Relaxed structures from a DFT study of a free-standing (101) film of 5 cation layers cut from tetragonal (P42/nmc) ZrO2; indexed on a 3.6 × 3.6 × 5.2 Å cell, in-plane lattice relaxed, with areas as cut, bare

They can include metastable forms, forms that only their symmetry keeps from distorting, and reference structures, such as a clean host or a free molecule. Many lattices were held, and may come from another functional. Learned potentials proposed many of the starting structures, and made any amorphous part.

A film (40 O and 20 Zr atoms), relaxed in r2SCAN+rVV10 with the lattice free:
60
Lattice="7.023 0.0016 0 3.5129 6.1061 0 0 0 27.9" pbc="T T F"
O 3.511 0.255 6.975
O 7.023 0.255 6.975
O 5.269 3.536 7.121
O 8.781 3.537 7.121
Zr 1.758 1.394 7.884
Zr 5.27 1.395 7.884
Zr 3.514 4.476 7.867
Zr 7.025 4.477 7.867
O 3.513 2.273 8.554
O 7.025 2.274 8.553
O 5.269 5.611 8.756
O 8.78 5.612 8.756
O 3.514 4.317 9.994
O 7.026 4.317 9.994
O 1.758 1.583 10.204
O 5.27 1.584 10.204
Zr 5.27 5.512 10.846
Zr 8.782 5.512 10.846
Zr 3.514 2.445 10.918
Zr 7.025 2.446 10.918
O 3.513 0.268 11.528
O 7.025 0.268 11.528
O 5.27 3.645 11.786
O 8.781 3.646 11.786
O 3.514 2.313 13.04
O 7.026 2.313 13.04
O 5.27 5.723 13.306
O 8.782 5.724 13.306
Zr 5.27 3.535 13.893
Zr 8.782 3.536 13.893
Zr 3.513 0.463 14.008
Zr 7.025 0.463 14.008
O 3.514 4.38 14.595
O 7.026 4.381 14.595
O 1.758 1.684 14.861
O 5.269 1.685 14.86
O 3.514 0.353 16.115
O 7.025 0.354 16.115
O 5.27 3.73 16.373
O 8.781 3.73 16.373
Zr 1.757 1.552 16.983
Zr 5.268 1.553 16.983
Zr 3.514 4.592 17.055
Zr 7.025 4.592 17.055
O 3.513 2.414 17.697
O 7.024 2.414 17.697
O 5.27 5.786 17.907
O 8.782 5.787 17.907
O 3.516 4.492 19.145
O 7.027 4.493 19.145
O 1.757 1.723 19.347
O 5.269 1.724 19.347
Zr 3.511 2.602 20.017
Zr 7.023 2.603 20.017
Zr 5.27 5.627 20.034
Zr 8.781 5.628 20.034
O 3.513 0.461 20.78
O 7.025 0.462 20.78
O 5.273 3.742 20.925
O 8.784 3.743 20.925
